Relaxed structures from a DFT study of an O vacancy holding one H in amorphous In-Ga-Zn oxide (In:Ga:Zn = 3:1:1)

They can include metastable forms and reference structures, such as a clean host or a free molecule. Learned potentials proposed many of the starting structures, and made any amorphous part.

A periodic cell (Ga14HIn42O97Zn14, charge -1), relaxed in HSE06:
168
Lattice="12.9138 0 0 0 12.9138 0 0 0 12.9138" pbc="T T T"
In 10.237 10.948 0.039
In 4.724 10.647 0.106
O 3.711 12.473 0.213
Ga 5.012 0.856 0.402
Ga 9.44 1.448 0.443
O 11.286 1.9 0.36
O 8.63 9.665 0.425
O 3.967 2.448 0.461
O 1.213 6.039 0.645
O 11.542 4.973 0.748
O 11.677 8.378 0.73
In 1.893 2.49 0.762
O 8.454 6.146 0.926
Zn 2.304 9.016 1.014
In 12.911 12.741 1.006
O 6.462 11.698 1.123
O 6.101 4.971 1.316
Ga 2.877 5.826 1.344
O 1.049 10.812 1.334
O 6.197 8.347 1.5
Ga 11.642 3.319 1.661
O 3.58 7.45 1.667
O 11.338 11.252 1.689
O 6.032 1.449 1.762
In 12.425 6.589 1.758
Ga 12.487 9.676 1.872
O 1.787 0.63 2.01
O 3.801 10.137 1.973
O 8.954 1.041 2.149
O 0.548 3.22 2.147
In 5.146 3.384 2.153
In 7.465 9.979 2.158
O 3.146 4.287 2.262
O 0.947 8.312 2.256
Ga 7.296 0.147 2.394
In 2.72 11.776 2.488
In 7.19 6.536 2.568
O 12.05 0.713 2.755
O 8.395 11.59 3.039
In 4.69 8.544 3.126
In 10.298 12.552 3.2
In 9.75 4.269 3.349
H 8.187 3.051 3.401
O 8.303 8.405 3.4
O 11.119 6.399 3.588
O 11.814 9.329 3.59
O 0.877 5.975 3.69
In 0.818 0.842 3.893
In 1.873 4.058 3.913
O 5.599 6.803 3.851
Ga 1.433 7.761 3.941
O 8.154 5.409 4.008
O 6.037 9.976 3.984
O 5.334 3.286 4.144
O 6.726 0.599 4.183
In 10.21 8.18 4.162
O 3.922 12.462 4.183
O 1.212 11.567 4.254
O 3.169 7.899 4.432
Zn 8.19 1.874 4.538
O 2.456 2.07 4.474
Zn 4.497 1.578 4.615
O 10.976 11.402 4.824
O 9.884 1.01 4.918
Zn 6.776 4.373 4.932
Ga 12.611 10.432 4.967
In 5.938 11.824 5.008
In 12.244 5.513 5.195
O 0.204 3.603 5.326
O 0.674 8.7 5.323
In 7.448 9.044 5.359
O 10.489 4.251 5.464
In 4.343 6.511 5.493
O 2.958 4.75 5.678
In 2.706 11.578 5.79
O 0.179 1.027 5.893
In 11.338 2.166 5.876
O 9.341 8.43 6.019
O 7.638 11.077 6.083
Zn 1.55 2.393 6.25
O 7.97 3.139 6.151
In 9.698 12.046 6.271
O 5.707 5.198 6.393
O 5.91 8.079 6.43
O 5.045 1.775 6.516
O 2.908 9.733 6.596
O 0.331 6.446 6.741
O 4.728 11.694 6.726
Ga 1.722 8.346 6.839
O 12.857 10.822 6.755
Ga 9.314 4.225 6.939
In 4.359 3.765 7.146
O 3.109 7.074 7.217
Zn 1.872 5.299 7.279
O 8.422 0.444 7.427
O 11.034 0.438 7.429
In 4.736 9.589 7.444
Zn 6.764 6.577 7.473
O 2.156 12.66 7.463
In 6.954 1.982 7.564
O 2.721 2.449 7.688
O 8.368 5.513 7.746
In 0.08 12.703 7.709
O 10.594 2.982 7.767
In 3.958 0.592 8
Zn 9.509 8.879 7.96
O 9.705 10.805 7.982
Zn 12.381 9.738 8.275
In 7.356 11.729 8.281
Ga 9.768 1.351 8.547
O 1.025 8.526 8.546
O 6.383 10.018 8.526
O 5.76 3.297 8.722
O 3.317 4.839 8.713
O 10.958 5.407 8.688
O 5.918 0.427 8.786
O 0.62 4.614 8.832
In 12.613 6.719 8.762
O 11.211 8.317 8.944
Ga 3.795 6.695 8.984
Ga 11.876 3.745 9.06
O 8.167 7.985 9.08
O 8.333 2.351 9.216
O 5.654 6.513 9.16
O 4.186 8.719 9.304
O 0.112 2.059 9.407
O 12.424 11.444 9.37
In 9.274 6.315 9.516
In 2.03 3.061 9.562
Zn 6.393 4.828 9.794
In 10.294 11.581 9.831
In 6.329 8.629 10.031
O 10.487 0.745 10.149
O 3.523 1.421 10.123
O 8.253 11.773 10.124
In 5.67 1.89 10.321
O 2.541 7.019 10.302
In 2.438 9.141 10.399
Zn 9.131 3.181 10.716
O 8.158 4.963 10.717
O 2.158 11.361 10.69
O 11.125 3.545 10.791
O 12.623 6.423 10.941
Ga 0.36 11.155 11.01
O 10.526 10.021 11.188
In 12.093 1.507 11.253
Zn 2.678 0.161 11.421
O 5.846 3.716 11.424
In 11.671 8.301 11.411
O 0.545 9.354 11.353
O 10.03 6.941 11.456
O 2.115 3.746 11.584
In 1.599 5.773 11.551
O 6.074 10.24 11.55
O 6.627 7.379 11.71
O 6.063 0.616 11.846
Zn 11.206 5.252 11.815
In 7.334 11.864 11.922
Zn 4.075 3.948 12.018
O 12.142 12.197 12.038
O 1.071 1.14 12.303
O 3.506 9.019 12.33
O 8.613 2.862 12.574
O 3.745 5.751 12.576
In 8.496 7.771 12.606
In 7.46 4.595 12.715
O 9.128 12.664 12.667
In 4.936 7.456 12.889

A periodic cell (Ga14HIn42O97Zn14, charge +1), relaxed in r2SCAN:
168
Lattice="12.9138 0 0 0 12.9138 0 0 0 12.9138" pbc="T T T"
In 5.021 7.32 0.055
In 4.843 10.637 0.173
Ga 9.432 1.456 0.257
O 11.272 1.866 0.335
O 3.76 12.467 0.251
O 4.031 2.438 0.419
Ga 5.094 0.822 0.451
O 8.702 9.697 0.488
O 1.134 6.012 0.599
O 11.662 8.404 0.666
In 1.941 2.518 0.759
O 11.462 4.934 0.788
O 8.532 6.107 1.033
Zn 2.385 9.017 1.004
In 0.026 12.763 0.991
O 5.971 5.185 1.226
O 1.087 10.841 1.246
Ga 2.799 5.838 1.286
O 6.36 11.765 1.312
O 6.208 8.398 1.51
Ga 11.679 3.253 1.62
In 12.389 6.636 1.704
O 3.648 7.359 1.729
O 11.365 11.279 1.665
O 6.125 1.551 1.761
Ga 12.55 9.691 1.757
O 1.815 0.676 2.014
O 3.795 10.136 2.005
O 8.936 1.245 2.096
In 5.153 3.471 2.096
O 0.539 3.19 2.162
O 3.09 4.26 2.165
O 1.017 8.324 2.178
In 7.496 10.06 2.165
Ga 7.227 0.179 2.458
In 2.738 11.805 2.488
H 9.029 2.083 2.571
In 7.179 6.561 2.584
O 12.025 0.771 2.756
O 8.475 11.74 2.962
In 4.704 8.586 3.134
In 9.878 4.554 3.225
In 10.399 12.469 3.249
O 8.348 8.422 3.325
O 11.031 6.448 3.518
O 11.93 9.3 3.489
O 0.843 6.027 3.639
O 7.953 4.971 3.699
In 0.82 0.917 3.886
In 1.901 4.122 3.905
Ga 1.463 7.796 3.891
O 6.077 10.017 3.97
O 5.284 3.293 4.097
O 5.889 7.116 4.11
In 10.239 8.366 4.142
O 1.147 11.618 4.115
O 6.709 0.577 4.256
O 3.843 12.442 4.341
O 3.198 7.883 4.424
O 2.439 2.12 4.517
Zn 4.437 1.62 4.662
O 9.977 0.989 4.836
O 10.861 11.132 4.824
Ga 12.65 10.441 4.889
Zn 6.751 4.234 5.021
In 5.846 11.779 5.038
Zn 8.157 1.368 5.247
O 0.185 3.662 5.237
In 12.233 5.608 5.159
O 0.704 8.746 5.285
In 7.32 8.821 5.292
O 10.462 4.401 5.447
In 11.327 2.359 5.613
In 4.392 6.613 5.592
O 2.963 4.83 5.666
O 0.079 1.103 5.929
In 2.405 11.568 5.861
O 9.249 8.241 5.965
O 8.052 3.14 6.136
O 7.674 10.926 6.122
Zn 1.484 2.461 6.268
O 5.735 5.221 6.413
In 9.686 11.762 6.37
O 5.078 1.868 6.527
O 5.82 8.101 6.598
O 2.92 9.767 6.631
O 0.198 11.057 6.597
O 0.342 6.455 6.71
Ga 1.678 8.382 6.856
O 4.948 11.757 6.931
Ga 9.466 4.306 7.073
O 8.294 0.481 7.169
In 4.328 3.842 7.168
Zn 1.863 5.324 7.276
O 3.052 7.124 7.266
O 2.175 12.742 7.522
O 10.652 2.759 7.629
Zn 6.786 6.632 7.612
In 4.703 9.64 7.588
O 10.864 0.046 7.675
In 6.937 2.174 7.666
O 2.709 2.499 7.66
In 0.083 0.011 7.831
O 8.253 5.383 7.866
Zn 9.435 8.694 7.899
O 10.339 10.366 7.862
In 3.974 0.663 7.992
Zn 12.299 9.924 8.03
In 7.016 11.853 8.079
O 10.843 5.174 8.401
O 0.696 8.58 8.404
Ga 9.727 1.265 8.521
O 3.248 4.878 8.745
In 12.54 6.64 8.701
O 6.327 10.089 8.727
O 5.688 3.395 8.808
O 0.569 4.522 8.77
O 5.903 0.59 8.872
Ga 11.857 3.614 8.939
O 8.014 7.881 8.943
Ga 3.722 6.735 9.038
O 10.909 7.885 9.107
O 8.39 2.355 9.177
O 0.125 1.882 9.269
O 5.572 6.537 9.263
O 4.141 8.719 9.412
O 12.538 11.469 9.361
In 9.337 6.337 9.518
In 2.018 3.045 9.558
In 10.395 11.583 9.657
O 8.336 11.911 9.722
Zn 6.428 4.898 9.822
In 6.324 8.58 10.107
O 10.427 0.771 10.228
O 3.471 1.439 10.16
O 2.298 7.081 10.178
In 5.564 1.985 10.423
In 2.46 9.167 10.562
Zn 9.169 3.212 10.673
O 11.185 3.505 10.719
O 8.196 4.961 10.706
O 2.188 11.338 10.805
O 12.533 6.319 10.876
Ga 0.372 11.133 11.026
O 10.44 10.034 11.085
In 12.118 1.461 11.211
In 11.598 8.269 11.276
O 0.496 9.323 11.363
Zn 2.705 0.152 11.485
O 5.845 3.804 11.486
In 1.533 5.76 11.49
O 2.078 3.725 11.588
O 10.003 6.865 11.551
O 6.224 10.259 11.611
In 7.409 11.937 11.553
O 6.115 0.626 11.85
Zn 11.186 5.186 11.83
O 6.725 7.315 11.779
Zn 4.041 3.991 12.007
O 12.116 12.175 12.03
O 1.065 1.136 12.309
O 3.625 8.983 12.386
O 8.615 2.92 12.531
O 3.63 5.801 12.478
In 7.474 4.696 12.698
In 8.573 7.788 12.736
O 9.02 12.649 12.705
In 10.278 10.97 12.884

A periodic cell (Ga14HIn42O97Zn14, charge +1), relaxed in HSE06:
168
Lattice="12.9138 0 0 0 12.9138 0 0 0 12.9138" pbc="T T T"
In 4.989 7.388 0.044
Ga 9.421 1.449 0.24
In 4.859 10.669 0.194
O 3.786 12.481 0.193
O 11.246 1.886 0.309
Ga 5.082 0.848 0.431
O 4.008 2.45 0.442
O 8.725 9.641 0.508
O 1.165 6.029 0.604
O 11.682 8.38 0.68
In 1.932 2.476 0.759
O 11.496 4.937 0.77
O 8.48 6.099 0.999
In 0.051 12.711 0.98
Zn 2.369 9.047 1.05
O 5.995 5.102 1.26
Ga 2.823 5.845 1.304
O 1.077 10.81 1.298
O 6.373 11.726 1.347
O 6.202 8.386 1.518
Ga 11.684 3.259 1.591
O 11.35 11.258 1.646
In 12.41 6.622 1.692
O 3.628 7.396 1.727
O 6.085 1.512 1.784
Ga 12.511 9.674 1.797
O 1.833 0.634 2.013
O 3.805 10.16 2.025
O 8.912 1.218 2.053
O 0.546 3.168 2.132
In 5.141 3.439 2.127
O 3.111 4.288 2.207
O 0.982 8.321 2.224
In 7.516 10.037 2.166
Ga 7.222 0.15 2.466
H 9.128 1.963 2.627
In 7.162 6.527 2.576
In 2.722 11.779 2.559
O 12.056 0.726 2.702
O 8.499 11.718 2.954
In 4.714 8.585 3.134
In 10.404 12.49 3.237
In 9.886 4.508 3.26
O 8.335 8.392 3.332
O 11.061 6.417 3.511
O 11.851 9.348 3.539
O 7.988 5 3.727
O 0.868 6.014 3.655
In 0.808 0.925 3.863
In 1.922 4.121 3.921
Ga 1.473 7.783 3.914
O 6.086 10.004 3.981
O 5.308 3.267 4.113
O 5.869 7.092 4.089
In 10.222 8.272 4.12
O 1.151 11.629 4.146
O 6.729 0.535 4.266
O 3.211 7.893 4.428
O 3.839 12.42 4.374
O 2.434 2.109 4.497
O 9.97 1.193 4.647
Zn 4.435 1.618 4.688
Ga 12.641 10.462 4.909
O 10.929 11.308 4.868
Zn 6.763 4.244 5.03
In 5.843 11.762 5.038
In 12.254 5.581 5.147
Zn 8.177 1.371 5.248
O 0.195 3.647 5.212
O 0.712 8.752 5.286
In 7.326 8.818 5.285
O 10.477 4.415 5.463
In 11.339 2.371 5.609
In 4.393 6.619 5.591
O 2.973 4.831 5.672
O 0.075 1.101 5.907
O 9.259 8.28 5.949
In 2.402 11.57 5.881
O 7.676 10.906 6.133
O 8.047 3.146 6.16
Zn 1.5 2.428 6.256
O 5.722 5.231 6.414
In 9.667 11.685 6.403
O 5.069 1.88 6.55
O 5.827 8.113 6.582
O 0.219 11.039 6.62
O 0.312 6.428 6.708
O 2.924 9.786 6.656
Ga 1.681 8.404 6.862
O 4.968 11.759 6.933
O 8.294 0.472 7.136
Ga 9.471 4.303 7.082
In 4.33 3.859 7.185
Zn 1.863 5.34 7.272
O 3.049 7.141 7.262
O 2.168 12.787 7.496
O 10.856 0.046 7.613
O 10.675 2.758 7.616
Zn 6.777 6.633 7.618
In 4.713 9.639 7.583
In 6.939 2.174 7.67
O 2.707 2.527 7.665
In 0.064 0.002 7.805
O 8.276 5.417 7.848
Zn 9.44 8.669 7.902
O 10.342 10.35 7.892
In 3.968 0.684 7.991
Zn 12.31 9.917 8.053
In 6.998 11.866 8.063
O 10.825 5.154 8.435
O 0.675 8.539 8.391
Ga 9.746 1.257 8.49
O 3.242 4.901 8.74
In 12.508 6.619 8.688
O 6.323 10.105 8.722
O 5.699 3.401 8.807
O 0.557 4.521 8.768
O 5.898 0.6 8.871
Ga 11.857 3.601 8.949
Ga 3.717 6.755 9.037
O 8.009 7.888 8.963
O 8.421 2.355 9.138
O 10.896 7.861 9.112
O 0.124 1.884 9.28
O 5.562 6.554 9.257
O 12.52 11.484 9.347
O 4.138 8.746 9.408
In 9.317 6.335 9.526
In 2.003 3.061 9.551
In 10.385 11.576 9.667
O 8.334 11.92 9.688
Zn 6.395 4.916 9.848
O 3.465 1.446 10.14
In 6.319 8.612 10.098
O 10.454 0.748 10.184
O 2.356 7.102 10.239
In 5.535 1.999 10.41
In 2.48 9.184 10.591
Zn 9.154 3.225 10.651
O 11.175 3.492 10.718
O 8.172 4.974 10.721
O 2.165 11.333 10.782
O 12.55 6.328 10.869
Ga 0.351 11.125 11.003
O 10.47 10.047 11.098
In 12.11 1.449 11.212
In 11.598 8.263 11.282
O 0.488 9.321 11.329
Zn 2.702 0.141 11.46
O 5.822 3.798 11.482
In 1.541 5.777 11.502
O 10.002 6.872 11.545
In 7.389 11.984 11.498
O 2.084 3.75 11.567
O 6.22 10.312 11.61
O 6.13 0.676 11.846
Zn 11.199 5.188 11.814
O 6.681 7.382 11.771
Zn 4.032 4.007 12.038
O 12.13 12.176 12.029
O 1.061 1.132 12.307
O 3.622 9.034 12.413
O 8.586 2.891 12.496
O 3.66 5.818 12.512
O 9.014 12.644 12.65
In 7.457 4.644 12.712
In 8.543 7.76 12.713
In 10.242 10.962 12.891

A periodic cell (Ga14HIn42O97Zn14, charge +1), relaxed in r2SCAN:
168
Lattice="12.9138 0 0 0 12.9138 0 0 0 12.9138" pbc="T T T"
In 4.729 10.555 0.068
In 10.272 10.943 0.103
O 11.254 1.917 0.34
O 3.687 12.404 0.266
Ga 5.001 0.805 0.389
O 3.952 2.402 0.388
Ga 9.391 1.482 0.465
O 8.626 9.704 0.498
O 11.439 5.122 0.607
O 1.117 6.038 0.587
O 11.618 8.511 0.708
In 1.871 2.534 0.773
O 8.488 6.131 0.936
In 0.087 12.727 0.945
Zn 2.337 8.92 0.967
O 6.408 11.708 1.134
O 5.961 5.12 1.175
Ga 2.781 5.782 1.26
O 1.087 10.827 1.274
Ga 11.551 3.484 1.416
O 6.195 8.313 1.48
O 6.055 1.498 1.691
In 12.368 6.693 1.692
O 3.587 7.334 1.663
O 11.403 11.402 1.74
Ga 12.539 9.738 1.852
O 3.794 10.046 1.94
O 1.777 0.652 2.048
In 5.1 3.427 2.013
O 0.353 3.168 2.094
O 2.984 4.186 2.129
O 8.914 1.215 2.232
O 0.954 8.32 2.209
In 7.409 9.994 2.186
Ga 7.272 0.205 2.356
In 2.819 11.786 2.361
In 7.165 6.516 2.539
H 12.25 1.731 2.624
O 12.13 0.791 2.879
O 8.354 11.658 3.017
In 4.678 8.49 3.116
In 9.864 4.446 3.213
In 10.237 12.598 3.182
O 8.279 8.364 3.404
O 11.044 6.418 3.521
O 11.859 9.341 3.55
O 7.994 5.005 3.728
O 0.815 5.989 3.674
In 1.846 4.085 3.913
O 5.654 6.8 3.912
Ga 1.403 7.776 3.918
In 1.016 0.696 4.031
O 5.237 3.308 4.012
O 6.021 9.957 3.963
In 10.214 8.277 4.132
O 3.898 12.477 4.138
O 6.665 0.643 4.156
O 1.219 11.486 4.225
O 3.141 7.844 4.402
O 2.479 2.122 4.487
Zn 4.493 1.593 4.565
O 10.944 11.385 4.747
Zn 8.155 1.583 4.845
O 9.961 1.065 4.86
Zn 6.629 4.315 4.901
Ga 12.61 10.444 4.975
In 5.931 11.812 4.978
In 12.221 5.573 5.207
O 0.166 3.63 5.328
O 0.638 8.696 5.325
O 10.454 4.322 5.373
In 7.423 9.011 5.373
In 4.322 6.51 5.521
O 2.909 4.74 5.687
In 2.715 11.52 5.779
O 0.239 1.038 5.941
In 11.401 2.197 5.863
O 7.922 3.116 6.02
O 9.362 8.438 6.014
O 7.643 11.063 6.051
Zn 1.546 2.482 6.263
In 9.791 12.009 6.298
O 5.686 5.168 6.395
O 5.057 1.785 6.455
O 5.878 8.065 6.451
O 2.943 9.658 6.523
O 12.785 10.946 6.74
O 4.737 11.674 6.694
Ga 9.246 4.24 6.798
O 0.353 6.456 6.773
Ga 1.721 8.318 6.821
In 4.32 3.75 7.165
O 3.082 7.038 7.226
O 8.414 0.48 7.284
Zn 1.831 5.248 7.325
O 11.041 0.483 7.418
Zn 6.739 6.591 7.489
In 4.729 9.592 7.477
O 2.197 12.555 7.484
In 6.918 1.998 7.554
O 2.738 2.382 7.674
O 10.542 3.045 7.7
O 8.305 5.457 7.696
In 0.149 12.835 7.879
In 3.975 0.55 7.964
Zn 9.495 8.896 7.95
O 9.628 10.829 8.018
Zn 12.35 9.824 8.211
In 7.376 11.728 8.241
Ga 9.747 1.36 8.495
O 1.005 8.632 8.503
O 10.935 5.585 8.587
O 6.343 10.057 8.595
O 5.931 0.42 8.748
O 5.722 3.28 8.728
O 3.248 4.799 8.738
O 0.548 4.369 8.755
In 12.629 6.861 8.756
Ga 11.696 3.939 8.947
O 8.073 7.957 8.932
Ga 3.752 6.66 8.989
O 11.191 8.428 8.96
O 8.311 2.348 9.162
O 5.614 6.471 9.171
O 4.165 8.667 9.323
O 0.333 1.539 9.41
O 12.368 11.434 9.396
In 9.188 6.323 9.465
In 1.98 2.899 9.561
Zn 6.369 4.795 9.778
In 10.263 11.617 9.877
In 6.296 8.581 10.04
O 8.227 11.924 10.114
O 10.425 0.812 10.15
O 3.539 1.384 10.15
O 2.354 6.989 10.164
In 5.683 1.846 10.327
In 2.403 9.115 10.394
Zn 9.115 3.105 10.699
O 11.142 3.538 10.687
O 8.167 4.908 10.652
O 2.157 11.335 10.719
O 12.562 6.431 10.867
Ga 0.352 11.144 11.001
In 12.11 1.452 11.196
O 10.358 10.022 11.213
In 11.595 8.352 11.336
Zn 2.668 0.146 11.412
O 5.827 3.701 11.419
O 9.96 6.977 11.398
O 0.505 9.34 11.36
In 1.53 5.717 11.483
O 2.018 3.674 11.577
O 6.15 10.143 11.583
Zn 11.115 5.297 11.665
O 6.667 7.269 11.699
O 6.027 0.527 11.828
Zn 4.01 3.888 11.906
In 7.359 11.817 11.943
O 12.09 12.164 12.026
O 1.062 1.103 12.345
O 3.519 8.909 12.298
O 3.626 5.697 12.467
O 8.608 2.9 12.562
In 8.486 7.815 12.649
In 7.44 4.659 12.652
O 9.104 12.664 12.793
In 4.972 7.284 12.906

A periodic cell (Ga14HIn42O97Zn14, charge +1), relaxed in HSE06:
168
Lattice="12.9138 0 0 0 12.9138 0 0 0 12.9138" pbc="T T T"
In 4.759 10.57 0.105
In 10.237 10.921 0.115
O 11.213 1.933 0.287
O 3.697 12.396 0.274
Ga 4.986 0.808 0.403
Ga 9.38 1.449 0.423
O 3.928 2.399 0.418
O 8.664 9.617 0.526
O 11.448 5.126 0.588
O 1.127 6.041 0.581
O 11.644 8.492 0.707
In 1.853 2.515 0.787
O 8.438 6.102 0.916
In 0.113 12.681 0.938
Zn 2.333 8.952 1.009
O 6.44 11.689 1.127
O 5.978 5.035 1.215
Ga 2.781 5.788 1.279
O 1.091 10.798 1.315
Ga 11.519 3.478 1.381
O 6.183 8.301 1.487
O 6.023 1.461 1.729
In 12.375 6.683 1.673
O 3.572 7.351 1.67
O 11.399 11.384 1.718
Ga 12.521 9.719 1.874
O 0.309 3.118 2.047
In 5.076 3.392 2.042
O 3.811 10.062 1.966
O 1.784 0.624 2.057
O 8.919 1.171 2.181
O 2.963 4.19 2.152
O 0.934 8.3 2.239
In 7.433 9.97 2.178
Ga 7.284 0.181 2.361
In 2.827 11.782 2.395
H 12.318 1.721 2.541
In 7.144 6.487 2.535
O 12.147 0.79 2.818
O 8.39 11.631 2.989
In 4.688 8.485 3.119
In 9.856 4.433 3.216
In 10.25 12.609 3.168
O 8.281 8.341 3.409
O 11.073 6.414 3.514
O 11.831 9.358 3.577
O 8.002 5.018 3.743
O 0.848 5.97 3.698
O 5.634 6.783 3.899
Ga 1.414 7.758 3.935
In 0.99 0.695 4.022
O 5.227 3.287 4.028
In 1.888 4.089 3.958
O 6.04 9.95 3.955
In 10.212 8.242 4.126
O 6.7 0.598 4.167
O 1.234 11.5 4.244
O 3.909 12.468 4.155
O 3.154 7.855 4.41
O 2.464 2.106 4.486
Zn 4.485 1.585 4.6
O 10.986 11.451 4.75
O 9.982 1.099 4.821
Zn 8.157 1.523 4.945
Zn 6.627 4.302 4.903
Ga 12.62 10.452 4.98
In 5.935 11.789 4.976
In 12.232 5.544 5.186
O 0.175 3.616 5.309
O 0.656 8.694 5.332
O 10.454 4.327 5.363
In 7.439 9.016 5.362
In 4.326 6.519 5.526
O 2.922 4.748 5.708
In 11.409 2.205 5.84
In 2.731 11.538 5.786
O 0.229 1.037 5.93
O 7.915 3.116 6.04
O 9.369 8.458 5.997
O 7.651 11.058 6.042
Zn 1.554 2.448 6.269
In 9.807 12 6.296
O 5.676 5.173 6.394
O 5.894 8.082 6.44
O 5.056 1.812 6.484
O 2.957 9.692 6.543
O 12.799 10.943 6.744
O 4.755 11.686 6.695
Ga 9.248 4.237 6.793
O 0.306 6.418 6.774
Ga 1.742 8.352 6.825
O 8.403 0.494 7.24
In 4.316 3.776 7.196
O 3.083 7.062 7.219
Zn 1.818 5.263 7.336
O 11.04 0.486 7.392
Zn 6.733 6.585 7.484
In 4.748 9.601 7.471
O 2.201 12.605 7.453
In 6.915 2.024 7.588
O 2.74 2.409 7.694
O 10.574 3.054 7.669
O 8.329 5.482 7.675
Zn 9.485 8.902 7.947
In 0.144 12.83 7.869
In 3.979 0.572 7.958
O 9.626 10.842 8.009
Zn 12.372 9.826 8.224
In 7.372 11.748 8.212
Ga 9.767 1.366 8.466
O 1.003 8.597 8.499
O 10.913 5.589 8.634
O 6.356 10.076 8.581
O 0.54 4.325 8.739
O 3.24 4.839 8.734
In 12.577 6.881 8.725
O 5.926 0.447 8.759
O 5.716 3.294 8.753
Ga 11.688 3.947 8.942
Ga 3.755 6.69 8.985
O 8.079 7.969 8.963
O 11.182 8.447 8.952
O 8.363 2.391 9.105
O 5.612 6.493 9.162
O 4.171 8.707 9.315
O 0.346 1.491 9.435
O 12.355 11.444 9.383
In 9.154 6.317 9.477
In 1.948 2.884 9.568
Zn 6.329 4.821 9.818
In 10.248 11.614 9.872
In 6.296 8.623 10.036
O 10.432 0.798 10.117
O 3.516 1.377 10.148
O 8.217 11.936 10.078
O 2.44 7.024 10.24
In 5.613 1.86 10.335
In 2.425 9.135 10.422
Zn 9.109 3.126 10.683
O 11.135 3.534 10.672
O 8.136 4.924 10.681
O 2.14 11.328 10.707
O 12.588 6.447 10.836
Ga 0.335 11.139 10.979
In 12.1 1.422 11.196
O 10.395 10.047 11.219
In 11.596 8.355 11.335
O 0.498 9.34 11.328
Zn 2.652 0.131 11.416
O 5.797 3.697 11.429
O 9.967 6.985 11.39
In 1.544 5.737 11.481
O 2.018 3.698 11.557
Zn 11.147 5.306 11.64
O 6.14 10.191 11.576
O 6.624 7.333 11.696
O 6.012 0.568 11.838
Zn 3.991 3.9 11.947
In 7.33 11.865 11.892
O 12.114 12.172 12.025
O 3.526 8.954 12.327
O 1.062 1.1 12.36
O 8.56 2.849 12.525
O 3.645 5.707 12.509
In 8.465 7.765 12.632
In 7.418 4.592 12.678
O 9.096 12.634 12.737
In 4.936 7.336 12.897
